Relaxed structures: P21 HfZrO4(001) [ferroelectric hafnia (100)] on Imm2 SrSi6N8(010)

3 cells of HfZrO4(001) on 2 of SrSi6N8(010), with [100] along [001]; the film is strained by +3.6% and −4.6% in the plane and +1.2% along its normal. The learned potential PET-MAD placed the film on the substrate, for up to three pairs of terminations. DFT then relaxed up to 6 Å on each side of the interface, with the rest of the substrate held and the rest of the film rigid, and the same atoms of each slab alone.

The strained slab of P21 HfZrO4(001) [ferroelectric hafnia (100)] alone (24 Hf, 96 O and 24 Zr atoms), relaxed in r2SCAN+rVV10:
144
Lattice="4.8067 0 0 0 15.7263 0 0 0 34.56" pbc="T T F"
O 3.145 1.22 6.896
O 3.145 6.462 6.896
O 3.145 11.705 6.896
O 0.718 3.653 7.105
O 0.718 8.895 7.105
O 0.718 14.137 7.105
Hf 4.265 5.095 7.791
Hf 4.265 10.337 7.791
Hf 4.265 15.579 7.791
Hf 1.957 2.396 8.043
Hf 1.957 7.638 8.043
Hf 1.957 12.88 8.043
O 0.907 0.779 8.694
O 0.906 6.021 8.695
O 0.907 11.263 8.695
O 3.226 3.808 8.938
O 3.226 9.05 8.938
O 3.226 14.292 8.938
O 3.222 1.166 9.501
O 3.222 6.408 9.502
O 3.222 11.65 9.502
O 0.975 3.265 9.871
O 0.975 8.507 9.871
O 0.975 13.749 9.871
Zr 1.993 5.043 10.432
Zr 1.993 10.286 10.432
Zr 1.993 15.528 10.432
Zr 4.249 2.391 10.8
Zr 4.249 7.633 10.8
Zr 4.249 12.875 10.8
O 0.379 0.54 11.345
O 0.379 5.782 11.345
O 0.379 11.024 11.345
O 2.935 3.747 11.793
O 2.935 8.989 11.793
O 2.935 14.231 11.793
O 2.917 1.114 12.11
O 2.917 6.356 12.11
O 2.917 11.598 12.11
O 0.386 3.139 12.597
O 0.386 8.381 12.597
O 0.386 13.623 12.597
Hf 4.224 5.025 13.099
Hf 4.224 10.267 13.099
Hf 4.224 15.509 13.099
Hf 2.032 2.403 13.478
Hf 2.032 7.645 13.478
Hf 2.032 12.888 13.478
O 1.066 0.513 13.979
O 1.066 5.755 13.979
O 1.066 10.997 13.979
O 3.345 3.741 14.509
O 3.345 8.983 14.509
O 3.345 14.226 14.509
O 3.343 1.123 14.698
O 3.343 6.365 14.698
O 3.343 11.607 14.698
O 1.09 3.116 15.244
O 1.09 8.359 15.244
O 1.09 13.601 15.244
Zr 2.025 5.043 15.757
Zr 2.025 10.285 15.757
Zr 2.025 15.527 15.757
Zr 4.234 2.421 16.131
Zr 4.234 7.664 16.131
Zr 4.234 12.906 16.131
O 0.363 0.499 16.644
O 0.363 5.741 16.644
O 0.363 10.983 16.644
O 2.916 3.745 17.19
O 2.916 8.988 17.19
O 2.916 14.23 17.19
O 2.916 1.124 17.379
O 2.916 6.366 17.379
O 2.916 11.608 17.379
O 0.387 3.139 17.908
O 0.387 8.381 17.908
O 0.387 13.623 17.908
Hf 4.225 5.025 18.41
Hf 4.225 10.267 18.41
Hf 4.225 15.509 18.41
Hf 2.033 2.403 18.789
Hf 2.033 7.645 18.789
Hf 2.033 12.888 18.789
O 1.067 0.513 19.291
O 1.067 5.755 19.291
O 1.067 10.997 19.291
O 3.346 3.741 19.82
O 3.346 8.983 19.82
O 3.346 14.226 19.82
O 3.344 1.123 20.01
O 3.344 6.365 20.01
O 3.344 11.607 20.01
O 1.091 3.116 20.555
O 1.091 8.359 20.555
O 1.091 13.601 20.555
Zr 2.026 5.043 21.068
Zr 2.026 10.285 21.068
Zr 2.026 15.527 21.068
Zr 4.236 2.421 21.442
Zr 4.236 7.664 21.442
Zr 4.236 12.906 21.442
O 0.364 0.499 21.955
O 0.364 5.741 21.955
O 0.364 10.983 21.955
O 2.932 3.744 22.443
O 2.932 8.986 22.443
O 2.932 14.228 22.443
O 2.932 1.132 22.786
O 2.932 6.375 22.786
O 2.932 11.617 22.786
O 0.416 3.207 23.2
O 0.416 8.449 23.2
O 0.416 13.691 23.2
Hf 4.242 4.999 23.736
Hf 4.242 10.241 23.736
Hf 4.242 15.483 23.736
Hf 1.991 2.411 24.128
Hf 1.991 7.653 24.128
Hf 1.991 12.895 24.128
O 0.917 0.692 24.69
O 0.917 5.934 24.69
O 0.917 11.176 24.69
O 3.227 3.787 25.034
O 3.227 9.029 25.034
O 3.227 14.271 25.034
O 3.189 1.18 25.593
O 3.189 6.422 25.593
O 3.189 11.664 25.593
O 0.928 3.374 25.847
O 0.928 8.616 25.847
O 0.928 13.858 25.847
Zr 1.944 5.013 26.519
Zr 1.944 10.255 26.519
Zr 1.944 15.497 26.519
Zr 4.259 2.457 26.748
Zr 4.259 7.7 26.748
Zr 4.259 12.942 26.748
O 0.704 1.018 27.488
O 0.704 6.26 27.488
O 0.704 11.502 27.488
O 3.153 3.831 27.671
O 3.153 9.073 27.671
O 3.153 14.315 27.671

The interface (24 Hf, 64 N, 96 O, 48 Si, 8 Sr and 24 Zr atoms), relaxed in r2SCAN+rVV10:
264
Lattice="4.8067 0 0 0 15.7263 0 0 0 53.76" pbc="T T F"
N 2.942 1.517 7.321
N 2.941 6.347 7.319
N 2.942 9.38 7.321
N 2.941 14.21 7.319
N 0.566 0.003 7.405
N 0.566 7.866 7.405
Si 2.269 0.001 7.789
Si 4.491 1.415 7.822
Si 4.492 6.452 7.819
Si 2.269 7.864 7.789
Si 4.491 9.278 7.822
Si 4.492 14.315 7.819
Sr 2.422 3.936 8.957
Sr 2.422 11.799 8.957
N 0.28 2.337 9.053
N 0.281 5.532 9.051
N 0.28 10.2 9.053
N 0.281 13.395 9.051
Si 2.309 0 10.198
Si 2.309 7.863 10.198
Si 4.748 1.608 10.564
Si 4.749 6.256 10.563
Si 4.748 9.471 10.564
Si 4.749 14.119 10.563
N 0.639 0 10.735
N 0.639 7.864 10.735
N 3.047 1.431 10.876
N 3.048 6.43 10.876
N 3.047 9.294 10.876
N 3.048 14.294 10.876
N 0.65 2.502 11.857
N 0.65 5.361 11.856
N 0.65 10.366 11.857
N 0.65 13.225 11.856
N 3.057 3.931 11.979
N 3.057 11.794 11.979
Si 2.355 2.335 12.197
Si 2.356 5.527 12.197
Si 2.355 10.198 12.197
Si 2.356 13.391 12.197
Si 4.715 3.932 12.503
Si 4.715 11.795 12.503
Sr 0 0 13.681
N 2.671 1.637 13.681
N 2.671 6.226 13.681
Sr 0 7.863 13.681
N 2.671 9.501 13.681
N 2.671 14.089 13.681
Si 4.715 3.932 14.859
Si 4.715 11.795 14.859
Si 2.349 2.332 15.168
Si 2.349 5.532 15.168
Si 2.349 10.195 15.168
Si 2.349 13.395 15.168
N 3.054 3.932 15.383
N 3.054 11.795 15.383
N 0.646 2.5 15.51
N 0.646 5.363 15.51
N 0.646 10.363 15.51
N 0.646 13.226 15.51
N 3.05 1.431 16.486
N 3.05 6.432 16.486
N 3.05 9.294 16.486
N 3.05 14.295 16.486
N 0.65 0 16.614
N 0.65 7.863 16.614
Si 4.753 1.6 16.828
Si 4.753 6.263 16.828
Si 4.753 9.463 16.828
Si 4.753 14.126 16.828
Si 2.312 0 17.138
Si 2.312 7.863 17.138
N 0.268 2.294 18.315
Sr 2.403 3.932 18.315
N 0.268 5.569 18.315
N 0.268 10.157 18.315
Sr 2.403 11.795 18.315
N 0.268 13.432 18.315
Si 2.312 0 19.493
Si 2.312 7.863 19.493
Si 4.747 1.598 19.793
Si 4.736 6.257 19.813
Si 4.757 9.462 19.827
Si 4.77 14.125 19.788
N 0.652 0 20.023
N 0.643 7.857 19.993
N 3.052 14.261 20.029
N 3.048 1.424 20.145
N 3.024 6.411 20.144
N 3.055 9.27 20.224
N 0.62 2.478 21.128
N 0.606 5.319 21.122
N 0.66 10.388 21.135
N 0.69 13.239 21.111
N 3.018 3.926 21.279
N 3.093 11.795 21.268
Si 2.326 2.33 21.441
Si 2.405 13.393 21.368
Si 2.297 5.535 21.468
Si 2.346 10.213 21.519
Si 4.679 3.902 21.807
Si 4.753 11.819 21.81
N 2.927 14.193 22.736
Sr 0.118 0.06 22.854
N 2.623 1.59 22.919
N 2.536 6.229 22.975
N 2.59 9.689 23.101
Sr 4.556 7.827 23.381
Si 4.637 3.785 24.209
Si 0.097 12.082 24.206
Si 2.55 13.631 24.221
Si 2.232 2.325 24.346
Si 2.14 5.469 24.413
Si 2.34 10.503 24.541
N 2.942 3.91 24.666
N 0.914 13.549 24.658
N 0.508 5.216 24.824
N 3.223 12.064 24.762
N 0.626 2.41 24.958
N 0.774 10.824 25.174
O 3.151 14.635 25.428
O 2.703 6.444 25.637
O 2.883 1.579 25.662
O 3.027 9.563 25.731
O 0.313 7.552 25.877
Zr 4.375 5.852 26.682
Zr 3.922 0.259 26.753
Zr 1.923 8.179 26.808
Zr 1.698 13.622 26.771
Zr 1.665 2.765 27.04
Zr 4.224 10.893 26.994
O 1.013 15.533 26.98
O 4.707 13.015 27.211
O 0.135 3.976 27.436
O 0.499 9.329 27.681
O 2.498 12.118 28.017
O 3.049 1.609 28.129
O 3.005 6.99 28.09
O 2.651 4.289 28.178
O 3.08 14.791 28.225
O 2.936 9.588 28.272
O 0.553 6.625 28.455
O 0.655 1.734 28.608
O 0.056 11.394 28.987
Hf 4.102 3.174 29.245
Hf 4.115 13.308 29.247
Hf 4.179 8.324 29.254
Hf 1.966 0.435 29.566
Hf 1.954 5.71 29.6
Hf 1.881 10.818 29.589
O 0.928 14.286 29.887
O 0.901 3.933 30.171
O 1.031 8.942 30.165
O 3.264 1.778 30.634
O 3.299 6.994 30.65
O 3.178 12.246 30.685
O 3.218 4.399 30.831
O 3.263 9.623 30.859
O 3.178 14.881 30.856
O 0.985 1.134 31.372
O 0.985 6.376 31.372
O 0.985 11.618 31.372
Zr 1.92 3.06 31.886
Zr 1.92 8.303 31.886
Zr 1.92 13.545 31.886
Zr 4.13 0.439 32.26
Zr 4.13 5.681 32.26
Zr 4.13 10.923 32.26
O 0.258 3.759 32.773
O 0.258 9.001 32.773
O 0.258 14.243 32.773
O 2.811 1.763 33.319
O 2.811 7.005 33.319
O 2.811 12.247 33.319
O 2.811 4.384 33.507
O 2.811 9.626 33.507
O 2.811 14.868 33.507
O 0.282 1.157 34.037
O 0.282 6.399 34.037
O 0.282 11.641 34.037
Hf 4.12 3.043 34.539
Hf 4.12 8.285 34.539
Hf 4.12 13.527 34.539
Hf 1.928 0.421 34.918
Hf 1.928 5.663 34.918
Hf 1.928 10.905 34.918
O 0.962 3.773 35.419
O 0.962 9.015 35.419
O 0.962 14.257 35.419
O 3.241 1.759 35.949
O 3.241 7.001 35.949
O 3.241 12.243 35.949
O 3.239 4.382 36.139
O 3.239 9.624 36.139
O 3.239 14.867 36.139
O 0.986 1.134 36.684
O 0.986 6.376 36.684
O 0.986 11.618 36.684
Zr 1.922 3.06 37.197
Zr 1.922 8.303 37.197
Zr 1.922 13.545 37.197
Zr 4.131 0.439 37.571
Zr 4.131 5.681 37.571
Zr 4.131 10.923 37.571
O 0.259 3.759 38.084
O 0.259 9.001 38.084
O 0.259 14.243 38.084
O 2.812 1.763 38.63
O 2.812 7.005 38.63
O 2.812 12.247 38.63
O 2.812 4.384 38.819
O 2.812 9.626 38.819
O 2.812 14.868 38.819
O 0.283 1.157 39.349
O 0.283 6.399 39.349
O 0.283 11.641 39.349
Hf 4.121 3.043 39.85
Hf 4.121 8.285 39.85
Hf 4.121 13.527 39.85
Hf 1.929 0.421 40.23
Hf 1.929 5.663 40.23
Hf 1.929 10.905 40.23
O 0.963 3.773 40.731
O 0.963 9.015 40.731
O 0.963 14.257 40.731
O 3.229 1.751 41.214
O 3.229 6.993 41.214
O 3.229 12.235 41.214
O 3.217 4.383 41.541
O 3.217 9.625 41.541
O 3.217 14.867 41.541
O 0.962 1.185 41.984
O 0.962 6.428 41.984
O 0.962 11.67 41.984
Zr 1.9 3.025 42.531
Zr 1.9 8.267 42.531
Zr 1.9 13.509 42.531
Zr 4.159 0.437 42.898
Zr 4.159 5.679 42.898
Zr 4.159 10.921 42.898
O 0.387 3.922 43.477
O 0.387 9.164 43.477
O 0.387 14.406 43.477
O 2.949 1.821 43.824
O 2.949 7.063 43.824
O 2.949 12.305 43.824
O 2.939 4.448 44.404
O 2.939 9.69 44.404
O 2.939 14.932 44.404
O 0.447 1.419 44.64
O 0.447 6.661 44.64
O 0.447 11.903 44.64
Hf 4.201 3.028 45.294
Hf 4.201 8.27 45.294
Hf 4.201 13.512 45.294
Hf 1.884 0.473 45.551
Hf 1.884 5.716 45.551
Hf 1.884 10.958 45.551
O 0.633 4.286 46.253
O 0.633 9.528 46.253
O 0.633 14.771 46.253
O 3.011 1.845 46.439
O 3.011 7.088 46.439
O 3.011 12.33 46.439

The strained slab of P21 HfZrO4(001) [ferroelectric hafnia (100)] alone (24 Hf, 96 O and 24 Zr atoms), relaxed in r2SCAN+rVV10:
144
Lattice="4.8067 0 0 0 15.7263 0 0 0 34.56" pbc="T T F"
O 2.963 4.441 6.894
O 2.963 9.683 6.894
O 2.963 14.925 6.894
O 0.607 1.616 7.09
O 0.607 6.858 7.09
O 0.607 12.1 7.09
Zr 1.855 3.07 7.808
Zr 1.855 8.312 7.808
Zr 1.855 13.554 7.808
Zr 4.168 0.375 8.044
Zr 4.168 5.617 8.044
Zr 4.168 10.86 8.044
O 0.376 3.973 8.715
O 0.376 9.215 8.715
O 0.376 14.457 8.715
O 2.924 1.793 8.964
O 2.924 7.035 8.964
O 2.924 12.277 8.963
O 2.881 4.389 9.527
O 2.881 9.631 9.527
O 2.881 14.873 9.527
O 0.386 1.284 9.88
O 0.386 6.526 9.88
O 0.386 11.768 9.88
Hf 4.125 3.018 10.429
Hf 4.125 8.26 10.429
Hf 4.125 13.502 10.429
Hf 1.873 0.361 10.827
Hf 1.873 5.603 10.827
Hf 1.873 10.845 10.827
O 0.899 3.797 11.359
O 0.899 9.039 11.359
O 0.899 14.281 11.359
O 3.185 1.735 11.775
O 3.185 6.977 11.775
O 3.185 12.219 11.775
O 3.19 4.342 12.116
O 3.19 9.584 12.116
O 3.19 14.826 12.116
O 0.945 1.094 12.604
O 0.945 6.336 12.604
O 0.945 11.578 12.604
Zr 1.881 3.02 13.117
Zr 1.881 8.262 13.117
Zr 1.881 13.504 13.117
Zr 4.09 0.399 13.491
Zr 4.09 5.641 13.491
Zr 4.09 10.883 13.491
O 0.219 3.718 14.004
O 0.219 8.96 14.004
O 0.219 14.202 14.004
O 2.772 1.723 14.55
O 2.772 6.965 14.55
O 2.772 12.207 14.55
O 2.771 4.343 14.739
O 2.771 9.585 14.739
O 2.771 14.827 14.739
O 0.242 1.116 15.269
O 0.242 6.358 15.269
O 0.242 11.601 15.269
Hf 4.081 3.002 15.77
Hf 4.081 8.244 15.77
Hf 4.081 13.486 15.77
Hf 1.889 0.381 16.15
Hf 1.889 5.623 16.15
Hf 1.889 10.865 16.15
O 0.923 3.732 16.651
O 0.923 8.974 16.651
O 0.923 14.217 16.651
O 3.202 1.718 17.181
O 3.202 6.961 17.181
O 3.202 12.203 17.181
O 3.2 4.342 17.37
O 3.2 9.584 17.37
O 3.2 14.826 17.37
O 0.946 1.094 17.915
O 0.946 6.336 17.915
O 0.946 11.578 17.915
Zr 1.882 3.02 18.429
Zr 1.882 8.262 18.429
Zr 1.882 13.504 18.429
Zr 4.091 0.399 18.803
Zr 4.091 5.641 18.803
Zr 4.091 10.883 18.803
O 0.22 3.718 19.316
O 0.22 8.96 19.316
O 0.22 14.202 19.316
O 2.773 1.723 19.862
O 2.773 6.965 19.862
O 2.773 12.207 19.862
O 2.772 4.343 20.05
O 2.772 9.585 20.05
O 2.772 14.827 20.05
O 0.244 1.116 20.58
O 0.244 6.358 20.58
O 0.244 11.601 20.58
Hf 4.082 3.002 21.082
Hf 4.082 8.244 21.082
Hf 4.082 13.486 21.082
Hf 1.89 0.381 21.461
Hf 1.89 5.623 21.461
Hf 1.89 10.865 21.461
O 0.924 3.732 21.962
O 0.924 8.974 21.962
O 0.924 14.217 21.962
O 3.19 1.71 22.445
O 3.19 6.952 22.445
O 3.19 12.194 22.445
O 3.177 4.342 22.772
O 3.177 9.584 22.772
O 3.177 14.826 22.772
O 0.922 1.145 23.216
O 0.922 6.387 23.216
O 0.922 11.629 23.216
Zr 1.861 2.984 23.762
Zr 1.861 8.226 23.762
Zr 1.861 13.468 23.762
Zr 4.12 0.396 24.13
Zr 4.12 5.638 24.13
Zr 4.12 10.881 24.13
O 0.347 3.881 24.709
O 0.347 9.124 24.709
O 0.347 14.366 24.709
O 2.909 1.78 25.055
O 2.909 7.022 25.055
O 2.909 12.264 25.055
O 2.9 4.408 25.636
O 2.9 9.65 25.636
O 2.9 14.892 25.636
O 0.408 1.378 25.872
O 0.408 6.621 25.872
O 0.408 11.863 25.872
Hf 4.162 2.988 26.525
Hf 4.162 8.23 26.525
Hf 4.162 13.472 26.525
Hf 1.844 0.433 26.783
Hf 1.844 5.675 26.783
Hf 1.844 10.917 26.783
O 0.593 4.246 27.484
O 0.593 9.488 27.484
O 0.593 14.73 27.484
O 2.972 1.805 27.671
O 2.972 7.047 27.671
O 2.972 12.289 27.671
